Relaxed crystal structures

Sr2CoOsO6 (P-1), relaxed in r2SCAN+U:
{"group": "P-1", "cell": {"a": 5.495, "b": 5.543, "c": 5.588, "alpha": 119.38, "beta": 119.05, "gamma": 90.15}, "sites": [["Sr", "2i", 0.2507, 0.7474, 0.5007], ["Co", "1a", 0, 0, 0], ["Os", "1e", 0.5, 0.5, 0], ["O", "2i", 0.2122, 0.2864, 0.9802], ["O", "2i", 0.254, 0.2876, 0.5178], ["O", "2i", 0.3139, 0.7949, 0.0381]]}

Y2NiCoO6 (P21/c), relaxed in r2SCAN+U:
{"group": "P2_1/n", "cell": {"a": 5.192, "b": 5.53, "c": 7.43, "beta": 89.78}, "sites": [["Y", "4e", 0.9806, 0.0719, 0.2493], ["Ni", "2c", 0.5, 0, 0.5], ["Co", "2b", 0.5, 0, 0], ["O", "4e", 0.1014, 0.4685, 0.2583], ["O", "4e", 0.6848, 0.2937, 0.0535], ["O", "4e", 0.7027, 0.3114, 0.4501]]}

Ca2CoFeO6 (P21/c), relaxed in r2SCAN+U:
{"group": "P2_1/n", "cell": {"a": 5.299, "b": 5.307, "c": 7.546, "beta": 90.05}, "sites": [["Ca", "4e", 0.9925, 0.0377, 0.2503], ["Co", "2c", 0.5, 0, 0.5], ["Fe", "2b", 0.5, 0, 0], ["O", "4e", 0.0703, 0.4839, 0.2581], ["O", "4e", 0.7041, 0.2778, 0.0396], ["O", "4e", 0.708, 0.2812, 0.4651]]}
